Relaxed crystal structures

InSe (P63/mmc), relaxed in rev-vdW-DF2:
{"group": "P6_3/mmc", "cell": {"a": 4.051, "c": 16.91}, "sites": [["In", "4f", "1/3", "2/3", 0.1671], ["Se", "4f", "1/3", "2/3", 0.5908]]}

TlInSe2 (I4/mcm), relaxed in rev-vdW-DF2:
{"group": "I4/mcm", "cell": {"a": 8.085, "c": 6.908}, "sites": [["Tl", "4a", 0, 0, 0.25], ["In", "4b", 0, 0.5, 0.25], ["Se", "8h", 0.1754, 0.6754, 0]]}

TlInS2 (R-3m), relaxed in rev-vdW-DF2:
{"group": "R-3m", "cell": {"a": 3.883, "c": 22.254}, "sites": [["Tl", "3a", 0, 0, 0], ["In", "3b", 0, 0, 0.5], ["S", "6c", 0, 0, 0.2317]]}

LiHfPtIn (F-43m), relaxed in rev-vdW-DF2:
{"group": "F-43m", "cell": {"a": 6.467}, "sites": [["Hf", "4a", 0, 0, 0], ["In", "4b", 0.5, 0.5, 0.5], ["Pt", "4c", 0.25, 0.25, 0.25], ["Li", "4d", 0.75, 0.75, 0.75]]}

LuInSe2 (R-3m), relaxed in rev-vdW-DF2:
{"group": "R-3m", "cell": {"a": 4.037, "c": 23.139}, "sites": [["In", "3a", 0, 0, 0], ["Lu", "3b", 0, 0, 0.5], ["Se", "6c", 0, 0, 0.2352]]}

AgInI2 (I4/mcm), relaxed in rev-vdW-DF2:
{"group": "I4/mcm", "cell": {"a": 8.299, "c": 7.636}, "sites": [["In", "4a", 0, 0, 0.25], ["Ag", "4b", 0, 0.5, 0.25], ["I", "8h", 0.183, 0.683, 0]]}

InSe (C2/m), relaxed in rev-vdW-DF2:
{"group": "I2/m", "cell": {"a": 4.62, "b": 4.154, "c": 11.141, "beta": 92.33}, "sites": [["In", "4i", 0.1422, 0, 0.1143], ["Se", "4i", 0.9843, 0, 0.3451]]}

LiZrPtIn (F-43m), relaxed in optB86b-vdW:
{"group": "F-43m", "cell": {"a": 6.5}, "sites": [["Zr", "4a", 0, 0, 0], ["In", "4b", 0.5, 0.5, 0.5], ["Pt", "4c", 0.25, 0.25, 0.25], ["Li", "4d", 0.75, 0.75, 0.75]]}

TlInSe2 (Cmc21), relaxed in optB86b-vdW:
{"group": "Cmc2_1", "cell": {"a": 4.195, "b": 17.875, "c": 6.682}, "sites": [["In", "4a", 0, 0.0711, 0], ["Se", "4a", 0, 0.0682, 0.393], ["Se", "4a", 0, 0.6538, 0.9036], ["Tl", "4a", 0, 0.6927, 0.4379]]}

TlInSe2 (Cmc21), relaxed in rev-vdW-DF2:
{"group": "Cmc2_1", "cell": {"a": 4.204, "b": 17.902, "c": 6.722}, "sites": [["In", "4a", 0, 0.0712, 0], ["Se", "4a", 0, 0.0678, 0.3911], ["Se", "4a", 0, 0.6538, 0.905], ["Tl", "4a", 0, 0.6918, 0.4415]]}

TlInSe2 (Cm), relaxed in rev-vdW-DF2:
{"group": "Cm", "cell": {"a": 17.619, "b": 4.206, "c": 6.736, "beta": 99.05}, "sites": [["Tl", "2a", 0, 0, 0], ["Tl", "2a", 0.3929, 0, 0.6117], ["In", "2a", 0.6225, 0, 0.5918], ["In", "2a", 0.7681, 0, 0.1519], ["Se", "2a", 0.0384, 0, 0.4595], ["Se", "2a", 0.3519, 0, 0.0905], ["Se", "2a", 0.6248, 0, 0.9833], ["Se", "2a", 0.7655, 0, 0.5422]]}

MgHfIrIn (F-43m), relaxed in optB86b-vdW:
{"group": "F-43m", "cell": {"a": 6.56}, "sites": [["Hf", "4a", 0, 0, 0], ["In", "4b", 0.5, 0.5, 0.5], ["Ir", "4c", 0.25, 0.25, 0.25], ["Mg", "4d", 0.75, 0.75, 0.75]]}

LiTiPtIn (F-43m), relaxed in optB86b-vdW:
{"group": "F-43m", "cell": {"a": 6.322}, "sites": [["Ti", "4a", 0, 0, 0], ["In", "4b", 0.5, 0.5, 0.5], ["Pt", "4c", 0.25, 0.25, 0.25], ["Li", "4d", 0.75, 0.75, 0.75]]}

TlInTeSe (Cm), relaxed in rev-vdW-DF2:
{"group": "Cm", "cell": {"a": 17.594, "b": 4.481, "c": 6.96, "beta": 100.97}, "sites": [["Tl", "2a", 0.01, 0, 0], ["Tl", "2a", 0.402, 0, 0.6437], ["In", "2a", 0.6357, 0, 0.6356], ["In", "2a", 0.7728, 0, 0.2041], ["Te", "2a", 0.0457, 0, 0.4778], ["Te", "2a", 0.3621, 0, 0.1325], ["Se", "2a", 0.6299, 0, 1.0131], ["Se", "2a", 0.7786, 0, 0.5861]]}

TlInTeSe (Fmmm), relaxed in rev-vdW-DF2:
{"group": "Fmmm", "cell": {"a": 11.84, "b": 11.73, "c": 7.105}, "sites": [["Tl", "8f", 0.25, 0.25, 0.25], ["In", "8i", 0, 0, 0.2394], ["Se", "8g", 0.1725, 0, 0], ["Te", "8h", 0, 0.3162, 0]]}

TlInTeSe (Ima2), relaxed in rev-vdW-DF2:
{"group": "Ima2", "cell": {"a": 7.059, "b": 8.345, "c": 8.343}, "sites": [["In", "4a", 0, 0, 0], ["Tl", "4a", 0, 0, 0.4895], ["Se", "4b", 0.25, 0.1716, 0.1651], ["Te", "4b", 0.25, 0.8155, 0.8064]]}
